Relaxed structures from a DFT study of the bcc Mo(110) / 9 atomic planes of O-terminated monoclinic MoO2(010) / hcp Ru(0001) junction

They can include metastable forms and reference structures, such as a clean host or a free molecule. Learned potentials proposed many of the starting structures, and made any amorphous part.

The stack (Mo151O72Ru135), relaxed in r2SCAN under constraints:
358
Lattice="11.5232 0 0 -3.6786 14.4293 0 0 0 41" pbc="T T F"
Mo 9.94 0.314 6.5
Mo 6.774 0.941 6.5
Mo 3.608 1.568 6.5
Mo 0.442 2.196 6.5
Mo 8.799 2.823 6.5
Mo 5.633 3.45 6.5
Mo 2.467 4.078 6.5
Mo -0.699 4.705 6.5
Mo 7.659 5.333 6.5
Mo 4.493 5.96 6.5
Mo 1.327 6.587 6.5
Mo -1.839 7.215 6.5
Mo 6.518 7.842 6.5
Mo 3.352 8.469 6.5
Mo 0.186 9.097 6.5
Mo 8.543 9.724 6.5
Mo 5.377 10.351 6.5
Mo 2.211 10.979 6.5
Mo -0.955 11.606 6.5
Mo 7.402 12.234 6.5
Mo 4.236 12.861 6.5
Mo 1.07 13.488 6.5
Mo -2.096 14.116 6.5
Mo 0 0 8.702
Mo 8.357 0.627 8.702
Mo 5.191 1.255 8.702
Mo 2.025 1.882 8.702
Mo 10.382 2.509 8.702
Mo 7.216 3.137 8.702
Mo 4.05 3.764 8.702
Mo 0.884 4.392 8.702
Mo 9.242 5.019 8.702
Mo 6.076 5.646 8.702
Mo 2.91 6.274 8.702
Mo -0.256 6.901 8.702
Mo 8.101 7.528 8.702
Mo 4.935 8.156 8.702
Mo 1.769 8.783 8.702
Mo -1.397 9.41 8.702
Mo 6.96 10.038 8.702
Mo 3.794 10.665 8.702
Mo 0.628 11.293 8.702
Mo -2.538 11.92 8.702
Mo 5.819 12.547 8.702
Mo 2.653 13.175 8.702
Mo -0.513 13.802 8.702
Mo 9.929 0.335 10.91
Mo 6.76 0.953 10.928
Mo 3.602 1.549 10.922
Mo 0.418 2.205 10.906
Mo 8.789 2.831 10.93
Mo 5.625 3.449 10.931
Mo 2.458 4.06 10.912
Mo -0.699 4.706 10.909
Mo 7.676 5.336 10.928
Mo 4.495 5.947 10.899
Mo 1.332 6.572 10.907
Mo -1.819 7.215 10.889
Mo 6.537 7.836 10.903
Mo 3.358 8.452 10.894
Mo 0.198 9.095 10.902
Mo 8.562 9.738 10.89
Mo 5.388 10.359 10.893
Mo 2.205 10.961 10.887
Mo -0.958 11.607 10.887
Mo 7.401 12.255 10.885
Mo 4.221 12.871 10.912
Mo 1.065 13.48 10.911
Mo -2.101 14.131 10.905
Mo 11.451 0.037 13.11
Mo 2.005 1.861 13.142
Mo 10.343 2.563 13.144
Mo 4.058 3.724 13.117
Mo 0.889 4.375 13.124
Mo 9.265 5.087 13.129
Mo 6.113 5.638 13.143
Mo 2.911 6.239 13.116
Mo -0.195 6.883 13.099
Mo 8.122 7.611 13.126
Mo 5.001 8.135 13.051
Mo 1.779 8.758 13.123
Mo -1.347 9.4 13.064
Mo 6.958 10.102 13.073
Mo 3.833 10.614 13.092
Mo 0.633 11.272 13.118
Mo -2.539 11.942 13.097
Mo 5.771 12.608 13.098
Mo 2.651 13.135 13.076
Mo -0.567 13.753 13.1
Mo 8.295 0.67 13.167
Mo 5.179 1.226 13.188
Mo 7.19 3.159 13.19
Mo 3.445 1.382 15.217
Mo 4.663 6.015 15.166
Mo 3.481 8.363 15.216
Mo 8.557 9.861 15.243
Mo 5.388 10.311 15.192
Mo -1.04 11.533 15.225
Mo 2.437 4.044 15.322
Mo -0.69 4.763 15.302
Mo -1.716 7.356 15.265
Mo 6.577 7.991 15.289
Mo 0.253 9.097 15.294
Mo 2.332 10.909 15.273
Mo 7.312 12.359 15.27
Mo 4.217 12.821 15.279
Mo 1.179 13.316 15.288
Mo -2.321 14.158 15.303
Mo 9.882 0.509 15.354
Mo 6.788 0.804 15.377
Mo 0.343 2.242 15.398
Mo 8.572 3.075 15.358
Mo 7.759 5.505 15.38
Mo 1.439 6.513 15.401
Mo 5.498 3.477 15.504
O 3.762 2.894 16.496
O 6.997 2.434 16.624
O 5.737 11.839 16.629
O 4.601 14.356 16.584
O -0.038 12.313 16.795
O 2.54 0.315 16.872
O 4.982 5.017 16.902
O 8.724 6.963 16.918
O 2.781 7.349 16.888
O 7.393 9.442 16.859
O 1.538 9.875 16.878
O -0.999 4.867 17.266
Mo 1.001 4.403 17.541
Mo 6.847 4.291 17.569
Mo -2.24 8.914 17.649
Mo 2.213 2.148 17.706
Mo -0.887 6.835 17.729
Mo 4.708 6.957 17.686
Mo 3.446 9.151 17.656
Mo 7.573 11.492 17.707
Mo 6.316 13.691 17.68
Mo 0.589 13.995 17.726
Mo 1.715 11.788 17.769
Mo 10.283 2.922 17.911
O 8.495 3.687 18.506
O 6.59 6.178 18.492
O 5.195 8.623 18.53
O 10.131 1.071 18.578
O 4.181 1.377 18.586
O 2.623 3.837 18.606
O 0.865 6.21 18.628
O -0.495 8.534 18.611
O -2.224 10.872 18.552
O 3.464 11.015 18.573
O 8.005 13.225 18.587
O 2.255 13.426 18.664
O 5.571 3.764 19.099
O -0.708 13.374 19.128
O 4.985 13.359 19.097
O 1.261 1.296 19.177
O 3.704 6.154 19.206
O 8.099 8.515 19.162
O 2.327 8.612 19.196
O 0.599 10.938 19.214
O 6.317 10.888 19.167
O -0.072 3.794 19.348
O 9.489 6.085 19.318
O 6.889 1.285 19.421
Mo 5.199 2.058 20.031
Mo 7.633 6.805 20.005
Mo -1.142 11.689 20.044
Mo 10.973 1.976 20.147
Mo 9.632 4.237 20.125
Mo 3.899 4.307 20.109
Mo 1.927 6.898 20.092
Mo 6.39 9.035 20.102
Mo 4.582 11.641 20.052
Mo -2.388 13.861 20.132
Mo 0.691 9.102 20.193
Mo 3.402 13.99 20.215
O 11.067 0.078 20.94
O 5.228 0.2 20.905
O 3.448 2.584 20.882
O 2.065 5.048 20.941
O 7.747 4.978 20.88
O 5.925 7.306 20.932
O -1.096 9.792 20.921
O 4.628 9.842 20.916
O 9.286 2.495 21.019
O -2.888 12.144 20.95
O 2.927 12.218 21.004
O 0.264 7.381 21.109
O 4.957 4.969 21.55
O 7.511 9.726 21.521
O 2.373 0.193 21.619
O 0.621 2.498 21.635
O 8.842 7.338 21.607
O 3.1 7.383 21.629
O 5.779 12.141 21.578
O -0.01 12.231 21.583
O 8.193 0.159 21.674
O 6.333 2.546 21.667
O -0.821 4.982 21.68
O 1.754 9.826 21.678
Mo 1.056 4.249 22.417
Mo -2.243 9.09 22.388
Mo 6.755 4.268 22.465
Mo 7.518 11.557 22.459
Mo 0.45 13.969 22.475
Mo 2.376 2.06 22.612
Mo 8.068 2.064 22.629
Mo -0.977 6.901 22.585
Mo 4.834 6.869 22.552
Mo 3.507 9.053 22.591
Mo 1.711 11.8 22.562
Mo 6.251 13.797 22.578
O 2.976 3.899 22.998
O 5.444 8.694 23.049
O -2.131 10.995 23.011
O 10.064 1.278 23.117
O 4.284 1.509 23.057
O 8.642 3.944 23.074
O 2.337 13.689 23.08
O 6.661 6.187 23.21
O 0.942 6.142 23.286
O -0.469 8.823 23.344
O 3.558 11.061 23.251
O 8.099 13.325 23.274
Ru 5.498 5.34 24.688
Ru 3.518 0.999 24.811
Ru 7.076 12.331 24.808
Ru 1.112 2.158 24.945
Ru 5.686 2.623 24.914
Ru 7.847 4.179 24.931
Ru 0.827 4.83 24.893
Ru 7.601 6.954 24.934
Ru 5.186 8.078 24.94
Ru -1.803 8.487 24.856
Ru 2.732 9.027 24.948
Ru 7.363 9.607 24.9
Ru 0.416 10.171 24.862
Ru 0.159 12.746 24.949
Ru -2.274 13.903 24.949
Ru 10.475 0.616 24.994
Ru 8.061 1.532 24.977
Ru 10.266 3.227 25.043
Ru 3.273 3.751 24.958
Ru 10.003 5.849 24.992
Ru 3.076 6.415 24.991
Ru 4.936 10.749 24.995
Ru -2.035 11.181 24.993
Ru 2.539 11.66 24.989
Ru 4.707 13.386 24.993
Ru 2.292 14.325 24.993
Ru 0.676 7.407 25.058
Ru 0.527 0.701 27.031
Ru 2.646 2.302 27.033
Ru 7.18 2.829 27.029
Ru 4.816 3.907 26.998
Ru 6.958 5.523 27.029
Ru 9.104 7.107 27.039
Ru 6.718 8.182 27.026
Ru 8.853 9.773 27.013
Ru 6.47 10.87 27.02
Ru -0.504 11.365 27.038
Ru -2.912 12.477 27.05
Ru -0.769 14.047 27.044
Ru 7.452 0.148 27.118
Ru 5.055 1.24 27.062
Ru 9.625 1.787 27.115
Ru 0.245 3.38 27.09
Ru 9.374 4.435 27.129
Ru 2.414 4.972 27.055
Ru -0.023 6.048 27.12
Ru 4.552 6.559 27.06
Ru 2.169 7.645 27.093
Ru -0.241 8.722 27.091
Ru 4.305 9.267 27.069
Ru 1.873 10.313 27.07
Ru 4.087 11.931 27.106
Ru 1.624 12.993 27.076
Ru 6.18 13.537 27.086
Ru 10.519 0.515 29.225
Ru 3.535 1.043 29.188
Ru 8.093 1.583 29.218
Ru 1.139 2.115 29.218
Ru 5.685 2.653 29.216
Ru 10.25 3.186 29.242
Ru 3.296 3.719 29.218
Ru 7.836 4.256 29.212
Ru 0.889 4.785 29.207
Ru 5.443 5.312 29.18
Ru 9.988 5.857 29.242
Ru 3.041 6.388 29.225
Ru 7.592 6.931 29.223
Ru 0.631 7.464 29.231
Ru 5.194 7.996 29.211
Ru -1.782 8.528 29.193
Ru 2.781 9.059 29.22
Ru 7.339 9.592 29.199
Ru 0.367 10.133 29.22
Ru 4.94 10.664 29.227
Ru -2.034 11.2 29.221
Ru 2.528 11.733 29.208
Ru 7.087 12.268 29.194
Ru 0.114 12.789 29.216
Ru 4.676 13.345 29.247
Ru -2.284 13.873 29.217
Ru 2.263 14.41 29.23
Ru 7.472 0.165 31.359
Ru 0.507 0.699 31.359
Ru 5.066 1.234 31.359
Ru 9.624 1.768 31.359
Ru 2.659 2.302 31.359
Ru 7.218 2.837 31.359
Ru 0.253 3.371 31.359
Ru 4.811 3.906 31.359
Ru 9.37 4.44 31.359
Ru 2.405 4.974 31.359
Ru 6.963 5.509 31.359
Ru -0.002 6.043 31.359
Ru 4.557 6.578 31.359
Ru 9.115 7.112 31.359
Ru 2.15 7.647 31.359
Ru 6.709 8.181 31.359
Ru -0.256 8.715 31.359
Ru 4.302 9.25 31.359
Ru 8.861 9.784 31.359
Ru 1.896 10.319 31.359
Ru 6.454 10.853 31.359
Ru -0.51 11.388 31.359
Ru 4.048 11.922 31.359
Ru -2.917 12.456 31.359
Ru 1.642 12.991 31.359
Ru 6.2 13.525 31.359
Ru -0.765 14.06 31.359
Ru 10.507 0.512 33.506
Ru 3.542 1.046 33.506
Ru 8.1 1.58 33.506
Ru 1.136 2.115 33.506
Ru 5.694 2.649 33.506
Ru 10.252 3.184 33.506
Ru 3.288 3.718 33.506
Ru 7.846 4.252 33.506
Ru 0.881 4.787 33.506
Ru 5.44 5.321 33.506
Ru 9.998 5.856 33.506
Ru 3.033 6.39 33.506
Ru 7.592 6.925 33.506
Ru 0.627 7.459 33.506
Ru 5.185 7.993 33.506
Ru -1.78 8.528 33.506
Ru 2.779 9.062 33.506
Ru 7.337 9.597 33.506
Ru 0.372 10.131 33.506
Ru 4.931 10.665 33.506
Ru -2.034 11.2 33.506
Ru 2.524 11.734 33.506
Ru 7.083 12.269 33.506
Ru 0.118 12.803 33.506
Ru 4.676 13.338 33.506
Ru -2.288 13.872 33.506
Ru 2.27 14.406 33.506

The stack (Mo151O72Ru135), relaxed in r2SCAN under constraints:
358
Lattice="11.5232 0 0 -3.6786 14.4293 0 0 0 41" pbc="T T F"
Mo 9.94 0.314 6.5
Mo 6.774 0.941 6.5
Mo 3.608 1.568 6.5
Mo 0.442 2.196 6.5
Mo 8.799 2.823 6.5
Mo 5.633 3.45 6.5
Mo 2.467 4.078 6.5
Mo -0.699 4.705 6.5
Mo 7.659 5.333 6.5
Mo 4.493 5.96 6.5
Mo 1.327 6.587 6.5
Mo -1.839 7.215 6.5
Mo 6.518 7.842 6.5
Mo 3.352 8.469 6.5
Mo 0.186 9.097 6.5
Mo 8.543 9.724 6.5
Mo 5.377 10.351 6.5
Mo 2.211 10.979 6.5
Mo -0.955 11.606 6.5
Mo 7.402 12.234 6.5
Mo 4.236 12.861 6.5
Mo 1.07 13.488 6.5
Mo -2.096 14.116 6.5
Mo 0 0 8.702
Mo 8.357 0.627 8.702
Mo 5.191 1.255 8.702
Mo 2.025 1.882 8.702
Mo 10.382 2.509 8.702
Mo 7.216 3.137 8.702
Mo 4.05 3.764 8.702
Mo 0.884 4.392 8.702
Mo 9.242 5.019 8.702
Mo 6.076 5.646 8.702
Mo 2.91 6.274 8.702
Mo -0.256 6.901 8.702
Mo 8.101 7.528 8.702
Mo 4.935 8.156 8.702
Mo 1.769 8.783 8.702
Mo -1.397 9.41 8.702
Mo 6.96 10.038 8.702
Mo 3.794 10.665 8.702
Mo 0.628 11.293 8.702
Mo -2.538 11.92 8.702
Mo 5.819 12.547 8.702
Mo 2.653 13.175 8.702
Mo -0.513 13.802 8.702
Mo 9.95 0.325 10.907
Mo 6.782 0.932 10.905
Mo 3.61 1.558 10.893
Mo 0.45 2.188 10.896
Mo 8.81 2.824 10.895
Mo 5.626 3.448 10.902
Mo 2.462 4.08 10.894
Mo -0.697 4.712 10.889
Mo 7.652 5.347 10.891
Mo 4.482 5.956 10.912
Mo 1.321 6.597 10.892
Mo -1.843 7.238 10.904
Mo 6.516 7.848 10.911
Mo 3.352 8.451 10.926
Mo 0.193 9.1 10.9
Mo 8.545 9.741 10.91
Mo 5.383 10.344 10.923
Mo 2.212 10.956 10.922
Mo -0.946 11.603 10.91
Mo 7.4 12.253 10.928
Mo 4.243 12.841 10.926
Mo 1.078 13.474 10.908
Mo -2.089 14.116 10.907
Mo 8.341 0.594 13.136
Mo 5.227 1.196 13.107
Mo 2.026 1.905 13.084
Mo 10.403 2.547 13.102
Mo 7.197 3.171 13.067
Mo 4.065 3.715 13.1
Mo 0.856 4.431 13.062
Mo 9.265 5.068 13.094
Mo 6.062 5.689 13.114
Mo 2.93 6.22 13.141
Mo -0.301 6.938 13.078
Mo 8.103 7.558 13.117
Mo 1.76 8.725 13.137
Mo -1.427 9.44 13.125
Mo 6.956 10.06 13.126
Mo 3.785 10.614 13.137
Mo 0.618 11.262 13.112
Mo -2.538 11.957 13.12
Mo 5.824 12.565 13.126
Mo 2.67 13.117 13.126
Mo -0.481 13.794 13.109
Mo 0.038 0.01 13.172
Mo 4.915 8.155 13.157
Mo 6.826 0.961 15.232
Mo 0.503 2.327 15.244
Mo 8.73 2.843 15.169
Mo 5.72 3.452 15.192
Mo 7.656 5.344 15.222
Mo -1.964 14.187 15.246
Mo 9.878 0.522 15.311
Mo 3.666 1.512 15.264
Mo 2.44 4.03 15.257
Mo -0.789 4.801 15.274
Mo 4.524 5.832 15.316
Mo 1.187 6.536 15.257
Mo 6.489 7.806 15.323
Mo 0.127 9.058 15.296
Mo 8.542 9.853 15.279
Mo 5.46 10.283 15.289
Mo 2.354 10.833 15.305
Mo -0.93 11.616 15.321
Mo 1.184 13.354 15.328
Mo 9.597 7.375 15.408
Mo 3.283 8.325 15.433
Mo 7.499 12.3 15.426
Mo 4.289 12.619 15.43
O 5.883 13.304 16.478
O 9.094 4.247 16.649
O 5.104 2.094 16.703
O 7.91 6.791 16.729
O 2.648 13.981 16.731
O 11.011 1.712 16.874
O 3.511 4.497 16.904
O 2.22 7.008 16.926
O 6.002 9.127 16.931
O -3.082 13.651 16.87
O 0.404 9.203 17.215
O -0.918 11.604 17.253
Mo 4.085 9.87 17.529
Mo 1.623 5.083 17.639
Mo -1.538 9.69 17.622
Mo 4.548 0.292 17.677
Mo 9.186 2.259 17.731
Mo 3.305 2.473 17.72
Mo 7.253 5.032 17.745
Mo 0.295 7.218 17.685
Mo 2.784 12.076 17.686
Mo -2.822 11.828 17.805
Mo 10.438 0.067 17.858
Mo 6.025 7.206 17.86
O 7.386 3.048 18.488
O 8.679 0.616 18.618
O 2.897 0.766 18.647
O 1.59 3.151 18.581
O -0.134 5.501 18.555
O 5.541 5.475 18.609
O -1.511 7.859 18.582
O 4.281 7.854 18.604
O 2.432 10.372 18.585
O 0.98 12.803 18.603
O 8.217 10.187 18.658
O 6.951 12.598 18.733
O 5.86 0.685 19.083
O 8.561 5.448 19.117
O 4.027 12.711 19.126
O 0.111 0.648 19.236
O 4.516 3.131 19.192
O 10.316 3.129 19.155
O 2.741 5.501 19.211
O 5.358 10.249 19.177
O 1.413 7.942 19.297
O 7.186 7.886 19.275
O -0.454 10.282 19.342
O -1.8 12.805 19.329
Mo 6.295 2.383 20.006
Mo 7.483 0.122 20.127
Mo 0.556 2.397 20.087
Mo 10.224 4.955 20.109
Mo 8.957 7.145 20.082
Mo 3.195 7.215 20.077
Mo 1.321 9.786 20.14
Mo 5.766 11.914 20.093
Mo 0.023 12.029 20.057
Mo 4.39 4.935 20.201
Mo 7.002 9.734 20.224
Mo 1.762 0.153 20.272
O 6.238 4.215 20.832
O 8.017 1.845 20.874
O 3.091 9.005 20.942
O 5.632 13.807 20.928
O 0.465 4.25 20.958
O 4.897 6.646 21.021
O -0.826 6.658 20.962
O 8.831 9.031 20.956
O 1.73 11.535 20.978
O -0.078 13.874 20.953
O 2.22 1.904 21.059
O 7.421 11.444 21.143
O 5.137 1.861 21.567
O 10.862 1.884 21.587
O 9.118 4.224 21.592
O 3.301 4.265 21.649
O 7.793 6.608 21.611
O 2.01 6.688 21.644
O 0.237 9.104 21.604
O 4.587 11.455 21.65
O 2.758 13.868 21.57
O 5.956 9.007 21.71
O -1.165 11.518 21.67
O -3.005 13.87 21.717
Mo 10.335 0.184 22.412
Mo -1.553 9.72 22.415
Mo 4.703 0.181 22.509
Mo 9.104 2.367 22.544
Mo 7.358 4.882 22.521
Mo 1.509 5.013 22.521
Mo 0.273 7.254 22.521
Mo 3.448 2.386 22.606
Mo 6.043 7.044 22.6
Mo 4.209 9.772 22.638
Mo -2.867 11.893 22.648
Mo 2.872 11.981 22.57
O 8.454 0.547 23.027
O 7.195 2.929 23.025
O 5.466 5.104 23.048
O -1.62 7.819 23.019
O 2.837 0.53 23.124
O 2.257 10.176 23.092
O 1.509 3.102 23.195
O 1.047 12.685 23.243
O -0.325 5.491 23.31
O 4.136 7.724 23.272
O 8.168 9.975 23.322
O 6.734 12.716 23.327
Ru 2.238 13.498 24.704
Ru 7.886 3.416 24.818
Ru -1.996 10.364 24.847
Ru 5.713 1.769 24.903
Ru 10.262 2.237 24.95
Ru 9.973 4.963 24.94
Ru 7.596 6.096 24.93
Ru 0.68 6.518 24.866
Ru 7.313 8.717 24.931
Ru 0.392 9.188 24.918
Ru 4.973 9.824 24.922
Ru 6.903 14.04 24.915
Ru 3.494 0.203 25.009
Ru 8.12 0.669 24.982
Ru 3.335 2.894 25.004
Ru 0.953 3.818 25.021
Ru 5.442 4.516 24.98
Ru 3.022 5.461 25.033
Ru 5.173 7.173 25.001
Ru -1.769 7.666 25.007
Ru 2.771 8.132 24.984
Ru 2.56 10.849 24.967
Ru 0.108 11.926 24.979
Ru 4.633 12.431 24.993
Ru -2.276 12.989 25.007
Ru 1.111 1.233 25.05
Ru 7.029 11.423 25.056
Ru 9.395 3.564 27.033
Ru 9.122 6.218 27.032
Ru -0.235 7.842 27.038
Ru -0.498 10.507 27.036
Ru 3.789 13.719 27.028
Ru 5.107 0.386 27.051
Ru 9.633 0.884 27.065
Ru 2.67 1.435 27.122
Ru 7.223 1.958 27.053
Ru 0.255 2.482 27.113
Ru 4.847 3.02 27.052
Ru 2.413 4.121 27.125
Ru 6.989 4.647 27.052
Ru -0.016 5.141 27.11
Ru 4.581 5.704 27.108
Ru 2.166 6.771 27.053
Ru 6.734 7.331 27.093
Ru 4.295 8.398 27.141
Ru 8.867 8.913 27.067
Ru 1.882 9.406 27.085
Ru 6.478 9.954 27.112
Ru 4.068 11.055 27.072
Ru -2.908 11.604 27.097
Ru 1.647 12.107 27.065
Ru 6.194 12.631 27.134
Ru -0.741 13.165 27.069
Ru -3.153 14.267 27.102
Ru 3.564 0.167 29.233
Ru 8.105 0.704 29.239
Ru 1.153 1.236 29.246
Ru 5.714 1.775 29.237
Ru 10.262 2.298 29.237
Ru 3.316 2.852 29.23
Ru 7.866 3.374 29.193
Ru 5.461 4.441 29.235
Ru 10.001 4.979 29.242
Ru 3.058 5.519 29.243
Ru 7.613 6.049 29.217
Ru 0.642 6.577 29.205
Ru 5.203 7.121 29.236
Ru -1.762 7.648 29.232
Ru 2.785 8.188 29.248
Ru 0.386 9.248 29.239
Ru 4.951 9.797 29.241
Ru -2.01 10.323 29.2
Ru 2.534 10.855 29.226
Ru 7.097 11.388 29.248
Ru 0.131 11.924 29.248
Ru 4.678 12.47 29.247
Ru -2.263 12.999 29.24
Ru 2.284 13.531 29.191
Ru 6.841 14.064 29.222
Ru 0.888 3.905 29.25
Ru 7.361 8.722 29.251
Ru 5.084 0.359 31.375
Ru 9.642 0.893 31.375
Ru 2.678 1.427 31.375
Ru 7.236 1.962 31.375
Ru 0.271 2.496 31.375
Ru 4.83 3.031 31.375
Ru 9.388 3.565 31.375
Ru 2.423 4.1 31.375
Ru 6.982 4.634 31.375
Ru 0.017 5.168 31.375
Ru 4.575 5.703 31.375
Ru 9.134 6.237 31.375
Ru 2.169 6.772 31.375
Ru 6.727 7.306 31.375
Ru -0.238 7.841 31.375
Ru 4.321 8.375 31.375
Ru 8.879 8.909 31.375
Ru 1.914 9.444 31.375
Ru 6.473 9.978 31.375
Ru -0.492 10.513 31.375
Ru 4.066 11.047 31.375
Ru -2.898 11.581 31.375
Ru 1.66 12.116 31.375
Ru 6.218 12.65 31.375
Ru -0.746 13.185 31.375
Ru 3.812 13.719 31.375
Ru -3.153 14.254 31.375
Ru 3.56 0.171 33.522
Ru 8.119 0.705 33.522
Ru 1.154 1.24 33.522
Ru 5.712 1.774 33.522
Ru 10.271 2.309 33.522
Ru 3.306 2.843 33.522
Ru 7.864 3.378 33.522
Ru 0.9 3.912 33.522
Ru 5.458 4.446 33.522
Ru 10.016 4.981 33.522
Ru 3.052 5.515 33.522
Ru 7.61 6.05 33.522
Ru 0.645 6.584 33.522
Ru 5.204 7.118 33.522
Ru -1.761 7.653 33.522
Ru 2.797 8.187 33.522
Ru 7.355 8.722 33.522
Ru 0.391 9.256 33.522
Ru 4.949 9.791 33.522
Ru -2.016 10.325 33.522
Ru 2.543 10.859 33.522
Ru 7.101 11.394 33.522
Ru 0.136 11.928 33.522
Ru 4.695 12.463 33.522
Ru -2.27 12.997 33.522
Ru 2.288 13.532 33.522
Ru 6.847 14.066 33.522
